Relaxed structures from a DFT study of Mg at the coincidence interface of Mo(110) with Ru(0001)

They can include metastable forms and reference structures, such as a clean host or a free molecule. Learned potentials proposed many of the starting structures, and made any amorphous part.

A slab (MgMo90Ru64), relaxed in r2SCAN with the first 31 atoms held:
155
Lattice="-5.4571 -7.7175 0 11.8238 -2.5725 0 0 0 32.57" pbc="T T F"
Ru -0.761 -8.306 12.695
Ru -5.352 -7.652 12.705
Ru 6.519 -7.525 12.748
Ru 1.785 -7.045 12.729
Ru 4.373 -6.079 12.733
Ru -0.421 -5.485 12.729
Ru 6.843 -4.699 12.705
Ru 9.372 -3.754 12.748
Ru 4.515 -3.25 12.744
Ru -0.373 -2.723 12.733
Ru 2.247 -1.647 12.744
Ru 4.053 -8.742 12.829
Ru -2.884 -6.584 12.793
Ru 9.047 -6.485 12.829
Ru 7.027 -2.016 12.793
Ru 2.083 -4.283 12.865
Mo -3.232 -7.916 15
Mo 2.268 -7.928 15.035
Mo 4.991 -7.882 15.046
Mo 7.729 -7.918 15.009
Mo -0.414 -7.815 15.035
Mo 1.317 -5.367 15.029
Mo 6.769 -5.432 15.014
Mo -1.415 -5.324 15.035
Mo 4.04 -5.251 15.029
Mo 9.545 -5.314 15.046
Mo 0.519 -2.761 15.029
Mo 5.887 -2.788 15
Mo 11.263 -2.821 15.014
Mo 3.182 -2.73 15.032
Mo 8.598 -2.745 15.009
Ru 5.663 -8.872 6.511
Ru 0.883 -8.382 6.51
Ru -3.888 -7.896 6.504
Ru 8.158 -7.74 6.501
Ru 3.388 -7.262 6.511
Ru -1.378 -6.783 6.51
Ru 5.892 -6.131 6.517
Ru 1.119 -5.647 6.506
Ru 8.392 -5.01 6.512
Ru 3.622 -4.539 6.501
Ru -1.158 -4.05 6.51
Ru 10.896 -3.881 6.517
Ru 6.125 -3.402 6.503
Ru 1.332 -2.921 6.5
Ru 8.626 -2.282 6.501
Ru 3.841 -1.798 6.5
Ru 4.069 -8.708 8.544
Ru -0.704 -8.227 8.518
Ru 6.582 -7.569 8.536
Ru 1.802 -7.083 8.524
Ru -2.963 -6.595 8.53
Ru 4.302 -5.974 8.529
Ru -0.46 -5.483 8.524
Ru 6.815 -4.827 8.519
Ru 2.04 -4.348 8.531
Ru -2.748 -3.888 8.544
Ru 9.313 -3.712 8.536
Ru 4.531 -3.247 8.519
Ru -0.248 -2.757 8.528
Ru 7.045 -2.096 8.53
Ru 2.247 -1.632 8.518
Ru -0.004 -0.005 8.519
Ru 5.651 -8.852 10.637
Ru 0.877 -8.367 10.634
Ru -3.838 -7.896 10.604
Ru 8.15 -7.75 10.629
Ru 3.374 -7.274 10.642
Ru -1.364 -6.782 10.634
Ru 5.911 -6.1 10.632
Ru 1.142 -5.616 10.607
Ru 8.411 -5.015 10.637
Ru 3.627 -4.55 10.639
Ru -1.166 -4.063 10.642
Ru 6.11 -3.354 10.604
Ru 1.317 -2.92 10.639
Ru 8.619 -2.291 10.628
Ru 3.819 -1.828 10.597
Ru -0.905 -1.281 10.632
Mo 6.792 -9.203 17.246
Mo -2.303 -6.62 17.243
Mo 7.699 -4.056 17.246
Mo 4.983 -4.046 17.247
Mo 1.341 -1.47 17.246
Mo 4.074 -1.466 17.246
Mo 6.798 -1.479 17.244
Mo 4.065 -9.199 17.252
Mo 0.434 -6.617 17.276
Mo 3.156 -6.614 17.259
Mo 5.886 -6.626 17.257
Mo 8.61 -6.625 17.255
Mo 10.431 -4.052 17.256
Mo -0.472 -4.047 17.258
Mo 2.252 -4.042 17.263
Mo -3.209 -7.907 19.475
Mo -0.479 -7.903 19.469
Mo 2.252 -7.911 19.475
Mo 4.978 -7.907 19.474
Mo 7.706 -7.911 19.472
Mo -1.394 -5.333 19.475
Mo 1.338 -5.336 19.48
Mo 4.067 -5.332 19.471
Mo 6.793 -5.339 19.469
Mo 9.525 -5.336 19.475
Mo 0.431 -2.761 19.473
Mo 3.161 -2.758 19.471
Mo 5.886 -2.762 19.475
Mo 8.613 -2.766 19.471
Mo 11.34 -2.766 19.466
Mo 1.338 -9.195 21.697
Mo 4.067 -9.194 21.704
Mo 6.795 -9.191 21.705
Mo -2.298 -6.622 21.702
Mo 0.429 -6.621 21.701
Mo 3.159 -6.622 21.703
Mo 5.883 -6.621 21.698
Mo 8.613 -6.62 21.703
Mo 10.433 -4.051 21.704
Mo -0.482 -4.049 21.706
Mo 2.248 -4.05 21.705
Mo 4.979 -4.049 21.702
Mo 7.704 -4.048 21.701
Mo 1.337 -1.474 21.698
Mo 4.067 -1.476 21.708
Mo -3.215 -7.913 23.937
Mo -0.474 -7.92 23.939
Mo 2.242 -7.904 23.948
Mo 4.973 -7.907 23.945
Mo 7.691 -7.904 23.937
Mo -1.39 -5.335 23.942
Mo 1.351 -5.337 23.939
Mo 4.069 -5.337 23.945
Mo 6.801 -5.338 23.949
Mo 9.515 -5.324 23.94
Mo 0.434 -2.755 23.937
Mo 3.162 -2.765 23.941
Mo 5.889 -2.764 23.945
Mo 8.611 -2.759 23.943
Mo 11.338 -2.759 23.944
Mo -2.317 -6.637 26.045
Mo -0.465 -4.033 26.046
Mo 1.338 -1.477 26.048
Mo 1.341 -9.192 26.08
Mo 4.072 -9.194 26.076
Mo 6.787 -9.177 26.077
Mo 0.43 -6.62 26.117
Mo 3.154 -6.623 26.08
Mo 5.889 -6.617 26.083
Mo 8.613 -6.62 26.115
Mo 2.254 -4.065 26.08
Mo 4.972 -4.046 26.074
Mo 7.701 -4.049 26.082
Mo 10.415 -4.045 26.076
Mo 4.084 -1.478 26.076
Mg -1.39 -5.337 28.316
